Relaxed surfaces of BaPbF6 (R-3)

Miller indices refer to the conventional cell with roughly a = 7.5 Å, c = 7.5 Å. A slab's termination, or an adsorbate's site, needn't be the most stable one. Unless it was free, the lattice is the bulk crystal's, which may come from another functional.

A (11-20) slab (3 Ba, 18 F and 3 Pb atoms), relaxed in r2SCAN:
24
Lattice="4.978 0 0 -1.192 6.4966 0 0 0 26.3543" pbc="T T F"
F 0.847 2.133 7.972
F 3.467 4.042 8.297
F 1.122 5.212 8.938
Pb 1.863 3.292 9.341
Ba 0.022 0.013 9.552
F 2.681 1.403 9.782
F 0.292 2.712 10.586
F 2.844 4.213 10.955
F 0.293 5.571 11.615
F 4.16 0.585 12.083
F 1.834 1.914 12.749
Pb 2.489 0 13.177
Ba -0.596 3.248 13.177
F 1.952 4.583 13.605
F -0.374 5.912 14.271
F 3.493 0.926 14.74
F 0.942 2.283 15.399
F 3.494 3.784 15.768
F 1.105 5.094 16.572
Ba 3.764 6.484 16.803
Pb 1.923 3.204 17.013
F 2.664 1.285 17.417
F 0.319 2.455 18.058
F 2.939 4.363 18.382

A (41-50) slab (8 Ba, 48 F and 8 Pb atoms), relaxed in r2SCAN with the first 32 atoms held:
64
Lattice="7.5193 0 0 -2.5064 11.3792 0 0 0 28.499" pbc="T T F"
F 2.582 0.759 12.073
F 4.937 4.093 12.058
Pb -1.253 5.69 12.138
Ba 2.506 5.69 12.138
F 5.089 9.024 12.123
F -0.076 2.355 12.152
F 0.076 7.286 12.217
F 2.431 10.621 12.203
F 5.089 1.709 13.531
F 0.076 4.823 13.48
F 2.431 8.157 13.466
Ba 0 9.754 13.546
Pb 3.76 9.754 13.546
F 2.431 3.305 13.611
F 4.937 6.419 13.56
F -2.431 11.35 13.625
F 2.431 0.842 14.874
F 2.582 5.773 14.939
F 5.089 8.887 14.888
Ba 0 2.438 14.953
Pb 3.76 2.438 14.953
F 5.089 4.035 15.033
F -0.076 7.369 15.019
F 2.431 10.483 14.968
F 5.089 1.571 16.296
F -0.076 4.906 16.282
F 0.076 9.837 16.347
F 7.444 0.054 16.426
F 2.431 3.168 16.376
Pb 1.253 6.502 16.361
Ba 5.013 6.502 16.361
F 2.582 8.099 16.441
F 2.706 8.373 7.924
F -0.264 9.805 8.035
F -0.17 7.427 9.205
Pb 1.211 8.972 9.222
F 2.713 1.085 9.362
F -0.232 2.337 9.435
F 2.547 10.59 9.422
Ba 5.022 8.918 9.469
F 2.514 7.975 10.565
F -2.473 11.348 10.595
Pb 1.265 1.683 10.695
Ba 5.016 1.542 10.82
F 2.558 3.329 10.81
F 0.119 4.962 10.797
F 4.907 6.518 10.761
F -0.003 9.683 10.776
F 0.003 2.509 17.723
F 2.612 5.674 17.738
F -0.119 7.23 17.702
F 4.961 8.863 17.689
Ba 2.503 10.65 17.679
Pb -1.265 10.509 17.804
F 2.473 0.844 17.904
F 5.005 4.217 17.934
Ba 2.497 3.274 19.03
F 4.972 1.602 19.077
F 0.232 9.855 19.064
F 4.806 11.107 19.137
Pb 6.309 3.22 19.277
F 0.17 4.765 19.294
F 0.264 2.387 20.464
F 4.813 3.819 20.575

A (10-10) slab (5 Ba, 30 F and 5 Pb atoms), relaxed in r2SCAN with the first 14 atoms held:
40
Lattice="7.4494 0 0 0 7.5193 0 0 0 27.4706" pbc="T T F"
F 1.552 4.937 11.965
F 3.277 7.444 12.201
F 4.83 2.582 12.581
F 6.344 4.937 12.739
F 0.447 0.076 13.119
F 2.172 2.582 13.355
Pb 3.725 1.253 13.735
Ba 3.725 5.013 13.735
F 5.277 7.444 14.115
F 7.002 2.431 14.351
F 1.105 5.089 14.731
F 2.62 7.444 14.89
F 4.172 2.582 15.27
F 5.897 5.089 15.506
F 3.416 2.374 7.96
F 4.771 5.352 8.315
F 2.244 5.237 9.078
Pb 3.773 3.864 9.354
Ba 3.662 0.06 9.566
F 5.319 2.519 9.836
F 7.004 4.869 10.124
F 1.092 0.12 10.404
F 2.543 2.549 10.483
F 4.187 5.083 11.009
F 5.92 0.083 11.078
Ba 7.438 2.564 11.614
Pb 0.005 6.258 11.556
Pb 7.444 3.768 15.914
Ba 0.012 7.462 15.857
F 1.53 2.424 16.393
F 3.263 4.942 16.462
F 4.907 7.477 16.988
F 6.358 2.386 17.067
F 0.445 5.157 17.347
F 2.13 7.507 17.634
Ba 3.787 2.447 17.904
Pb 3.676 6.162 18.116
F 5.205 4.788 18.392
F 2.679 4.674 19.155
F 4.033 0.133 19.511
